Relaxed structures from a DFT study of a neutral C atom on Si's site in clean Si(001)-2×1, with its top layer of Sb

They can include metastable forms and reference structures, such as a clean host or a free molecule. Learned potentials proposed many of the starting structures, and made any amorphous part.

A slab (CH32Sb16Si207), relaxed in r2SCAN+rVV10 with the first 64 atoms held:
256
Lattice="15.3748 0 0 0 15.3748 0 0 0 32.5" pbc="T T F"
H 1.133 1.922 6
H 2.711 1.922 6
H 4.977 1.922 6
H 6.554 1.922 6
H 8.82 1.922 6
H 10.398 1.922 6
H 12.664 1.922 6
H 14.242 1.922 6
H 1.133 5.766 6
H 2.711 5.766 6
H 4.977 5.766 6
H 6.554 5.766 6
H 8.82 5.766 6
H 10.398 5.766 6
H 12.664 5.766 6
H 14.242 5.766 6
H 1.133 9.609 6
H 2.711 9.609 6
H 4.977 9.609 6
H 6.554 9.609 6
H 8.82 9.609 6
H 10.398 9.609 6
H 12.664 9.609 6
H 14.242 9.609 6
H 1.133 13.453 6
H 2.711 13.453 6
H 4.977 13.453 6
H 6.554 13.453 6
H 8.82 13.453 6
H 10.398 13.453 6
H 12.664 13.453 6
H 14.242 13.453 6
Si 0 1.922 6.968
Si 3.844 1.922 6.968
Si 7.687 1.922 6.968
Si 11.531 1.922 6.968
Si 0 5.766 6.968
Si 3.844 5.766 6.968
Si 7.687 5.766 6.968
Si 11.531 5.766 6.968
Si 0 9.609 6.968
Si 3.844 9.609 6.968
Si 7.687 9.609 6.968
Si 11.531 9.609 6.968
Si 0 13.453 6.968
Si 3.844 13.453 6.968
Si 7.687 13.453 6.968
Si 11.531 13.453 6.968
Si 0 0 8.327
Si 3.844 0 8.327
Si 7.687 0 8.327
Si 11.531 0 8.327
Si 0 3.844 8.327
Si 3.844 3.844 8.327
Si 7.687 3.844 8.327
Si 11.531 3.844 8.327
Si 0 7.687 8.327
Si 3.844 7.687 8.327
Si 7.687 7.687 8.327
Si 11.531 7.687 8.327
Si 0 11.531 8.327
Si 3.844 11.531 8.327
Si 7.687 11.531 8.327
Si 11.531 11.531 8.327
Si 1.921 0 9.682
Si 5.765 0 9.687
Si 9.61 0 9.682
Si 13.454 0 9.687
Si 1.921 3.844 9.681
Si 5.765 3.844 9.687
Si 9.61 3.844 9.681
Si 13.453 3.844 9.687
Si 1.921 7.687 9.681
Si 5.765 7.687 9.687
Si 9.61 7.687 9.681
Si 13.453 7.687 9.687
Si 1.921 11.532 9.682
Si 5.765 11.531 9.687
Si 9.61 11.532 9.682
Si 13.454 11.531 9.687
Si 1.92 1.922 11.036
Si 5.765 1.922 11.048
Si 9.611 1.922 11.036
Si 13.454 1.923 11.047
Si 1.92 5.766 11.038
Si 5.765 5.766 11.048
Si 9.61 5.766 11.037
Si 13.454 5.766 11.048
Si 1.92 9.609 11.036
Si 5.765 9.609 11.048
Si 9.611 9.609 11.036
Si 13.454 9.609 11.047
Si 1.917 13.453 11.039
Si 5.765 13.453 11.049
Si 9.612 13.453 11.039
Si 13.457 13.453 11.049
Si 0.005 1.924 12.401
Si 3.835 1.923 12.399
Si 7.695 1.922 12.399
Si 11.527 1.923 12.4
Si 0.006 5.765 12.405
Si 3.836 5.766 12.401
Si 7.694 5.766 12.4
Si 11.527 5.766 12.401
Si 0.005 9.607 12.401
Si 3.835 9.609 12.399
Si 7.695 9.609 12.399
Si 11.527 9.608 12.4
Si 0.005 13.453 12.412
Si 3.833 13.453 12.4
Si 7.695 13.453 12.401
Si 11.53 13.453 12.402
Si 0.008 0.008 13.767
Si 3.828 0.001 13.757
Si 7.699 0.001 13.759
Si 11.527 0.002 13.759
Si 0.009 3.843 13.764
Si 3.832 3.844 13.759
Si 7.698 3.843 13.758
Si 11.524 3.844 13.76
Si 0.009 7.688 13.764
Si 3.832 7.688 13.759
Si 7.698 7.688 13.758
Si 11.524 7.687 13.76
Si 0.007 11.523 13.767
Si 3.827 11.53 13.757
Si 7.698 11.53 13.759
Si 11.527 11.53 13.759
Si 1.92 0.008 15.146
Si 5.761 0.001 15.089
Si 9.616 0 15.134
Si 13.452 0.01 15.109
Si 1.922 3.844 15.143
Si 5.765 3.843 15.093
Si 9.612 3.843 15.137
Si 13.452 3.844 15.105
Si 1.922 7.687 15.143
Si 5.765 7.688 15.093
Si 9.612 7.688 15.137
Si 13.452 7.687 15.105
Si 1.92 11.524 15.146
Si 5.761 11.53 15.089
Si 9.615 11.531 15.134
Si 13.452 11.522 15.11
Si 5.762 1.919 16.44
Si 5.766 5.766 16.441
Si 5.762 9.612 16.441
Si 5.759 13.453 16.435
Si 13.456 13.453 16.446
Si 1.927 1.929 16.521
Si 9.617 1.92 16.502
Si 13.448 1.932 16.47
Si 1.923 5.765 16.51
Si 9.612 5.766 16.503
Si 13.455 5.766 16.455
Si 1.926 9.602 16.521
Si 9.617 9.611 16.502
Si 13.448 9.599 16.47
Si 1.909 13.453 16.501
Si 9.614 13.453 16.499
Si 3.886 1.933 17.85
Si 7.659 1.909 17.813
Si 3.879 5.766 17.834
Si 7.657 5.766 17.825
Si 11.561 5.765 17.839
Si 15.347 5.766 17.843
Si 3.886 9.598 17.85
Si 7.659 9.622 17.813
Si 3.863 13.453 17.816
Si 7.654 13.453 17.813
Si 11.568 13.453 17.83
Si 15.338 13.453 17.845
Si 11.551 1.935 17.861
Si 15.347 1.93 17.853
Si 11.551 9.596 17.861
Si 15.347 9.601 17.853
Si 15.325 0.003 19.205
Si 7.65 3.827 19.162
Si 3.91 3.863 19.213
Si 11.559 3.867 19.225
Si 15.343 3.854 19.215
Si 3.909 7.669 19.213
Si 7.649 7.704 19.162
Si 11.558 7.664 19.225
Si 15.342 7.676 19.215
Si 3.876 11.54 19.18
Si 7.641 11.54 19.175
Si 11.577 11.536 19.196
Si 15.325 11.528 19.205
Si 3.876 15.366 19.18
Si 7.64 15.366 19.175
Si 11.576 15.37 19.196
Si 9.603 11.55 20.447
Si 9.603 15.356 20.447
Si 1.92 0.001 20.466
Si 1.944 3.856 20.48
Si 9.573 3.871 20.481
Si 1.943 7.675 20.48
Si 9.572 7.66 20.481
Si 1.92 11.53 20.465
Si 5.813 3.861 20.643
Si 5.812 7.67 20.644
Si 5.757 11.551 20.609
Si 5.756 15.356 20.609
Si 13.446 0.007 20.655
Si 13.453 3.852 20.651
Si 13.453 7.678 20.651
Si 13.447 11.524 20.655
Si 9.604 1.909 21.745
Si 9.604 9.622 21.745
Si 1.925 1.924 21.791
Si 2.026 5.765 21.824
Si 1.925 9.607 21.791
Si 1.917 13.453 21.79
Si 9.596 13.453 21.802
Si 9.375 5.766 21.865
Si 5.749 1.902 21.979
Si 5.749 9.629 21.979
Si 5.762 13.453 22.03
Si 13.447 13.453 22.043
Si 13.445 1.936 22.051
Si 6.079 5.766 22.069
Si 13.443 5.766 22.053
Si 13.445 9.595 22.051
C 7.814 5.766 22.968
Si 3.743 1.919 23.241
Si 7.777 1.927 23.166
Si 11.383 1.937 23.242
Si 3.926 5.765 23.246
Si 11.32 5.765 23.211
Si 3.743 9.613 23.24
Si 7.777 9.604 23.167
Si 11.384 9.594 23.242
Si 3.727 13.453 23.247
Si 0.12 1.932 23.261
Si 0.163 5.766 23.257
Si 0.12 9.599 23.261
Si 0.112 13.453 23.257
Si 7.788 13.453 23.275
Si 11.409 13.453 23.26
Sb 7.962 4.12 24.532
Sb 7.964 7.411 24.532
Sb 0.455 0.002 24.936
Sb 3.403 0.002 24.929
Sb 11.073 0.016 24.931
Sb 8.129 0.058 24.939
Sb 0.512 3.849 24.943
Sb 3.467 3.847 24.925
Sb 10.882 3.869 24.892
Sb 0.514 7.682 24.943
Sb 3.469 7.685 24.924
Sb 10.884 7.662 24.892
Sb 0.454 11.529 24.936
Sb 3.402 11.53 24.929
Sb 8.128 11.473 24.938
Sb 11.072 11.515 24.931

A slab (CH32Sb16Si207), relaxed in r2SCAN+rVV10 with the first 64 atoms held:
256
Lattice="15.3748 0 0 0 15.3748 0 0 0 32.5" pbc="T T F"
H 1.133 1.922 6
H 2.711 1.922 6
H 4.977 1.922 6
H 6.554 1.922 6
H 8.82 1.922 6
H 10.398 1.922 6
H 12.664 1.922 6
H 14.242 1.922 6
H 1.133 5.766 6
H 2.711 5.766 6
H 4.977 5.766 6
H 6.554 5.766 6
H 8.82 5.766 6
H 10.398 5.766 6
H 12.664 5.766 6
H 14.242 5.766 6
H 1.133 9.609 6
H 2.711 9.609 6
H 4.977 9.609 6
H 6.554 9.609 6
H 8.82 9.609 6
H 10.398 9.609 6
H 12.664 9.609 6
H 14.242 9.609 6
H 1.133 13.453 6
H 2.711 13.453 6
H 4.977 13.453 6
H 6.554 13.453 6
H 8.82 13.453 6
H 10.398 13.453 6
H 12.664 13.453 6
H 14.242 13.453 6
Si 0 1.922 6.968
Si 3.844 1.922 6.968
Si 7.687 1.922 6.968
Si 11.531 1.922 6.968
Si 0 5.766 6.968
Si 3.844 5.766 6.968
Si 7.687 5.766 6.968
Si 11.531 5.766 6.968
Si 0 9.609 6.968
Si 3.844 9.609 6.968
Si 7.687 9.609 6.968
Si 11.531 9.609 6.968
Si 0 13.453 6.968
Si 3.844 13.453 6.968
Si 7.687 13.453 6.968
Si 11.531 13.453 6.968
Si 0 0 8.327
Si 3.844 0 8.327
Si 7.687 0 8.327
Si 11.531 0 8.327
Si 0 3.844 8.327
Si 3.844 3.844 8.327
Si 7.687 3.844 8.327
Si 11.531 3.844 8.327
Si 0 7.687 8.327
Si 3.844 7.687 8.327
Si 7.687 7.687 8.327
Si 11.531 7.687 8.327
Si 0 11.531 8.327
Si 3.844 11.531 8.327
Si 7.687 11.531 8.327
Si 11.531 11.531 8.327
Si 1.922 -0.001 9.681
Si 5.766 -0.001 9.688
Si 9.609 -0.001 9.681
Si 1.922 3.844 9.68
Si 5.766 3.843 9.687
Si 9.609 3.844 9.68
Si 13.453 3.843 9.687
Si 1.922 7.688 9.68
Si 5.766 7.688 9.687
Si 9.609 7.688 9.68
Si 13.453 7.688 9.687
Si 1.922 11.532 9.681
Si 5.766 11.532 9.688
Si 9.609 11.532 9.681
Si 13.453 11.534 9.689
Si 13.453 15.371 9.689
Si 1.921 1.921 11.035
Si 5.766 1.921 11.048
Si 9.61 1.921 11.035
Si 13.453 1.92 11.046
Si 1.921 5.766 11.035
Si 5.766 5.766 11.048
Si 9.61 5.766 11.035
Si 13.453 5.766 11.048
Si 1.921 9.61 11.035
Si 5.766 9.61 11.048
Si 9.61 9.61 11.035
Si 13.453 9.611 11.046
Si 1.922 13.453 11.038
Si 9.609 13.453 11.038
Si 5.766 13.453 11.053
Si 13.453 13.453 11.059
Si 0.006 1.92 12.398
Si 3.836 1.921 12.4
Si 7.695 1.921 12.4
Si 11.525 1.92 12.398
Si 0.007 5.765 12.4
Si 3.836 5.766 12.399
Si 7.695 5.765 12.399
Si 11.524 5.766 12.4
Si 0.006 9.611 12.398
Si 3.836 9.61 12.4
Si 7.695 9.61 12.4
Si 11.525 9.611 12.398
Si 0.013 13.453 12.411
Si 3.835 13.453 12.405
Si 7.696 13.453 12.405
Si 11.519 13.453 12.411
Si 0.015 0.005 13.766
Si 3.831 0.002 13.762
Si 7.701 0.002 13.762
Si 11.516 0.005 13.766
Si 0.009 3.841 13.756
Si 3.832 3.843 13.757
Si 7.699 3.843 13.757
Si 11.522 3.841 13.756
Si 0.01 7.69 13.756
Si 3.832 7.688 13.757
Si 7.7 7.688 13.757
Si 11.522 7.69 13.756
Si 0.015 11.526 13.766
Si 3.83 11.529 13.762
Si 7.701 11.529 13.762
Si 11.516 11.526 13.766
Si 5.766 0.003 15.094
Si 13.453 -0.001 15.096
Si 1.919 3.841 15.137
Si 5.765 3.844 15.091
Si 9.612 3.841 15.137
Si 13.453 3.841 15.093
Si 1.92 7.69 15.137
Si 5.766 7.687 15.091
Si 9.612 7.69 15.137
Si 13.453 7.69 15.093
Si 5.766 11.528 15.094
Si 13.453 11.532 15.096
Si 1.926 0.011 15.154
Si 9.606 0.011 15.154
Si 1.926 11.52 15.154
Si 9.606 11.521 15.154
Si 5.765 1.925 16.444
Si 13.453 1.92 16.444
Si 5.766 5.766 16.438
Si 13.453 5.766 16.439
Si 5.766 9.606 16.444
Si 13.453 9.611 16.444
Si 5.766 13.453 16.436
Si 13.453 13.453 16.447
Si 1.932 1.937 16.529
Si 9.598 1.938 16.529
Si 1.912 5.766 16.495
Si 9.619 5.766 16.495
Si 1.933 9.594 16.529
Si 9.599 9.594 16.529
Si 1.914 13.453 16.508
Si 9.618 13.453 16.508
Si 11.567 1.922 17.839
Si 15.338 1.922 17.839
Si 3.865 5.766 17.813
Si 7.666 5.766 17.813
Si 11.568 5.766 17.83
Si 15.338 5.766 17.83
Si 11.568 9.609 17.839
Si 15.339 9.609 17.839
Si 3.873 13.453 17.818
Si 7.658 13.453 17.818
Si 11.571 13.453 17.844
Si 15.335 13.453 17.844
Si 3.899 1.944 17.859
Si 7.632 1.945 17.859
Si 3.9 9.586 17.859
Si 7.632 9.587 17.858
Si 11.582 0.003 19.203
Si 15.323 0.003 19.202
Si 11.585 3.846 19.191
Si 15.321 3.846 19.191
Si 3.92 3.887 19.217
Si 7.611 3.887 19.217
Si 3.92 7.645 19.217
Si 7.611 7.644 19.217
Si 11.585 7.685 19.191
Si 15.321 7.685 19.191
Si 3.886 11.534 19.176
Si 7.645 11.534 19.176
Si 11.583 11.528 19.202
Si 15.324 11.528 19.203
Si 3.886 15.372 19.176
Si 7.645 15.372 19.176
Si 1.926 3.842 20.43
Si 9.606 3.842 20.43
Si 1.925 7.69 20.43
Si 9.605 7.689 20.43
Si 1.926 11.535 20.453
Si 9.606 11.535 20.453
Si 1.925 15.371 20.453
Si 9.606 15.371 20.453
Si 5.765 0.025 20.602
Si 5.766 11.506 20.602
Si 13.453 0.013 20.666
Si 13.453 3.853 20.654
Si 5.766 4.092 20.736
Si 5.766 7.439 20.736
Si 13.453 7.678 20.654
Si 13.453 11.518 20.666
Si 2.018 5.766 21.73
Si 9.512 5.765 21.73
Si 1.933 1.923 21.765
Si 9.598 1.923 21.765
Si 1.933 9.608 21.765
Si 9.598 9.608 21.765
Si 1.924 13.453 21.786
Si 9.607 13.453 21.786
C 5.765 5.765 21.851
Si 5.765 1.991 21.962
Si 5.766 9.54 21.962
Si 5.766 13.453 22.013
Si 13.453 13.453 22.047
Si 13.453 1.948 22.067
Si 13.453 5.766 22.066
Si 13.453 9.583 22.067
Si 4.07 5.765 22.913
Si 7.461 5.766 22.913
Si 3.765 1.897 23.196
Si 7.766 1.897 23.195
Si 0.213 5.766 23.227
Si 11.318 5.765 23.227
Si 3.766 9.634 23.195
Si 7.766 9.634 23.195
Si 3.737 13.453 23.244
Si 7.794 13.454 23.244
Si 0.15 1.944 23.259
Si 11.381 1.944 23.259
Si 0.15 9.587 23.259
Si 11.381 9.587 23.259
Si 0.12 13.453 23.257
Si 11.411 13.453 23.256
Sb 3.656 3.926 24.742
Sb 7.874 3.927 24.741
Sb 3.658 7.604 24.741
Sb 7.875 7.605 24.741
Sb 0.471 0.009 24.931
Sb 3.419 0.013 24.919
Sb 8.112 0.014 24.92
Sb 11.06 0.009 24.931
Sb 0.683 3.869 24.906
Sb 10.846 3.869 24.907
Sb 0.686 7.662 24.907
Sb 10.848 7.662 24.907
Sb 0.471 11.522 24.931
Sb 3.419 11.517 24.92
Sb 8.111 11.518 24.919
Sb 11.059 11.522 24.931

A slab (CH32Sb16Si207), relaxed in r2SCAN+rVV10 with the first 64 atoms held:
256
Lattice="15.3748 0 0 0 15.3748 0 0 0 32.5" pbc="T T F"
H 1.133 1.922 6
H 2.711 1.922 6
H 4.977 1.922 6
H 6.554 1.922 6
H 8.82 1.922 6
H 10.398 1.922 6
H 12.664 1.922 6
H 14.242 1.922 6
H 1.133 5.766 6
H 2.711 5.766 6
H 4.977 5.766 6
H 6.554 5.766 6
H 8.82 5.766 6
H 10.398 5.766 6
H 12.664 5.766 6
H 14.242 5.766 6
H 1.133 9.609 6
H 2.711 9.609 6
H 4.977 9.609 6
H 6.554 9.609 6
H 8.82 9.609 6
H 10.398 9.609 6
H 12.664 9.609 6
H 14.242 9.609 6
H 1.133 13.453 6
H 2.711 13.453 6
H 4.977 13.453 6
H 6.554 13.453 6
H 8.82 13.453 6
H 10.398 13.453 6
H 12.664 13.453 6
H 14.242 13.453 6
Si 0 1.922 6.968
Si 3.844 1.922 6.968
Si 7.687 1.922 6.968
Si 11.531 1.922 6.968
Si 0 5.766 6.968
Si 3.844 5.766 6.968
Si 7.687 5.766 6.968
Si 11.531 5.766 6.968
Si 0 9.609 6.968
Si 3.844 9.609 6.968
Si 7.687 9.609 6.968
Si 11.531 9.609 6.968
Si 0 13.453 6.968
Si 3.844 13.453 6.968
Si 7.687 13.453 6.968
Si 11.531 13.453 6.968
Si 0 0 8.327
Si 3.844 0 8.327
Si 7.687 0 8.327
Si 11.531 0 8.327
Si 0 3.844 8.327
Si 3.844 3.844 8.327
Si 7.687 3.844 8.327
Si 11.531 3.844 8.327
Si 0 7.687 8.327
Si 3.844 7.687 8.327
Si 7.687 7.687 8.327
Si 11.531 7.687 8.327
Si 0 11.531 8.327
Si 3.844 11.531 8.327
Si 7.687 11.531 8.327
Si 11.531 11.531 8.327
Si 5.766 -0.001 9.686
Si 9.609 -0.001 9.682
Si 13.453 -0.001 9.686
Si 1.922 3.843 9.682
Si 5.766 3.844 9.686
Si 9.609 3.844 9.681
Si 13.453 3.844 9.686
Si 1.922 7.688 9.682
Si 5.766 7.688 9.686
Si 9.609 7.688 9.681
Si 13.453 7.688 9.686
Si 1.922 11.535 9.684
Si 5.766 11.532 9.686
Si 9.609 11.532 9.682
Si 13.453 11.532 9.686
Si 1.922 15.371 9.684
Si 1.922 1.919 11.037
Si 5.766 1.921 11.046
Si 9.609 1.921 11.035
Si 13.452 1.921 11.046
Si 1.922 5.766 11.039
Si 5.766 5.766 11.046
Si 9.609 5.766 11.036
Si 13.453 5.766 11.046
Si 1.922 9.612 11.037
Si 5.766 9.61 11.046
Si 9.609 9.61 11.035
Si 13.452 9.61 11.046
Si 5.767 13.453 11.048
Si 9.609 13.453 11.04
Si 13.452 13.453 11.048
Si 1.922 13.453 11.052
Si 0.005 1.92 12.398
Si 3.839 1.92 12.398
Si 7.694 1.922 12.399
Si 11.524 1.922 12.399
Si 0.004 5.765 12.401
Si 3.84 5.766 12.401
Si 7.694 5.765 12.399
Si 11.525 5.766 12.399
Si 0.005 9.611 12.398
Si 3.839 9.611 12.398
Si 7.694 9.61 12.399
Si 11.524 9.609 12.399
Si 3.847 13.453 12.412
Si 7.693 13.453 12.404
Si 11.526 13.453 12.404
Si 15.372 13.453 12.412
Si 0 0.005 13.767
Si 3.844 0.006 13.768
Si 7.698 0.002 13.761
Si 11.521 0.003 13.761
Si 0.008 3.841 13.756
Si 3.836 3.841 13.756
Si 7.698 3.843 13.757
Si 11.521 3.843 13.756
Si 0.008 7.69 13.756
Si 3.836 7.691 13.756
Si 7.698 7.688 13.756
Si 11.521 7.688 13.757
Si 0 11.525 13.768
Si 3.844 11.526 13.767
Si 7.698 11.529 13.761
Si 11.521 11.529 13.761
Si 1.922 -0.001 15.131
Si 5.777 0.013 15.114
Si 9.609 0.002 15.139
Si 13.442 0.013 15.114
Si 1.922 3.841 15.13
Si 5.767 3.841 15.095
Si 9.61 3.845 15.135
Si 13.451 3.841 15.095
Si 1.922 7.69 15.13
Si 5.767 7.69 15.095
Si 9.609 7.687 15.135
Si 13.451 7.69 15.096
Si 1.922 11.532 15.131
Si 5.777 11.518 15.114
Si 9.61 11.529 15.139
Si 13.441 11.518 15.114
Si 5.761 5.766 16.436
Si 13.458 5.765 16.436
Si 5.77 13.453 16.447
Si 13.449 13.453 16.448
Si 1.922 1.918 16.494
Si 5.786 1.94 16.474
Si 9.609 1.925 16.506
Si 13.432 1.94 16.474
Si 1.922 5.766 16.491
Si 9.609 5.766 16.501
Si 1.922 9.613 16.494
Si 5.786 9.591 16.474
Si 9.609 9.606 16.506
Si 13.432 9.591 16.474
Si 1.922 13.453 16.498
Si 9.609 13.453 16.502
Si 3.871 1.92 17.828
Si 15.348 1.921 17.828
Si 3.87 5.766 17.821
Si 7.649 5.765 17.821
Si 11.569 5.766 17.821
Si 15.349 5.765 17.821
Si 3.871 9.61 17.828
Si 15.348 9.611 17.828
Si 3.873 13.453 17.827
Si 7.66 13.453 17.833
Si 11.558 13.453 17.833
Si 15.345 13.453 17.827
Si 7.689 1.949 17.871
Si 11.53 1.948 17.871
Si 7.689 9.583 17.871
Si 11.53 9.582 17.872
Si 7.649 0.002 19.19
Si 11.57 0.002 19.192
Si 3.876 3.844 19.176
Si 15.342 3.843 19.177
Si 7.687 3.891 19.235
Si 11.53 3.891 19.234
Si 7.688 7.64 19.233
Si 11.531 7.64 19.235
Si 3.876 7.688 19.177
Si 15.342 7.687 19.176
Si 3.885 11.533 19.185
Si 7.648 11.53 19.192
Si 11.569 11.53 19.19
Si 15.332 11.533 19.186
Si 3.886 15.373 19.186
Si 15.333 15.373 19.185
Si 1.922 0 20.456
Si 9.609 0.037 20.46
Si 1.922 3.85 20.462
Si 1.922 7.681 20.461
Si 1.922 11.531 20.456
Si 9.609 11.494 20.46
Si 5.765 -0.001 20.627
Si 13.456 -0.001 20.628
Si 5.758 3.841 20.601
Si 13.458 3.84 20.6
Si 9.609 4.114 20.604
Si 9.609 7.417 20.604
Si 5.761 7.691 20.6
Si 13.46 7.69 20.6
Si 5.763 11.532 20.628
Si 13.453 11.532 20.627
C 9.609 5.766 21.693
Si 1.922 1.922 21.779
Si 9.609 2.015 21.751
Si 1.922 5.766 21.798
Si 9.609 9.515 21.751
Si 1.921 9.608 21.779
Si 1.922 13.453 21.782
Si 9.609 13.453 21.787
Si 5.763 1.926 22.008
Si 13.455 1.927 22.009
Si 5.844 5.767 21.959
Si 13.375 5.765 21.959
Si 5.763 9.604 22.009
Si 13.455 9.605 22.008
Si 5.766 13.453 22.026
Si 13.452 13.453 22.026
Si 8.071 5.766 22.907
Si 11.147 5.765 22.907
Si 0.111 1.926 23.239
Si 3.733 1.924 23.239
Si 7.806 1.914 23.206
Si 11.411 1.913 23.207
Si 0.054 5.765 23.232
Si 3.789 5.766 23.232
Si 0.11 9.607 23.238
Si 3.733 9.605 23.239
Si 7.807 9.617 23.207
Si 11.412 9.617 23.206
Si 0.113 13.452 23.244
Si 3.73 13.454 23.244
Si 7.8 13.453 23.251
Si 11.419 13.453 23.251
Sb 8.158 3.943 24.741
Sb 11.061 3.943 24.741
Sb 8.157 7.588 24.741
Sb 11.061 7.588 24.741
Sb 0.444 0.003 24.923
Sb 3.394 0.004 24.925
Sb 8.136 0.02 24.919
Sb 11.08 0.019 24.921
Sb 0.447 3.85 24.92
Sb 3.402 3.85 24.917
Sb 0.441 7.681 24.917
Sb 3.396 7.681 24.92
Sb 0.448 11.527 24.925
Sb 3.399 11.528 24.922
Sb 8.138 11.512 24.921
Sb 11.083 11.511 24.919
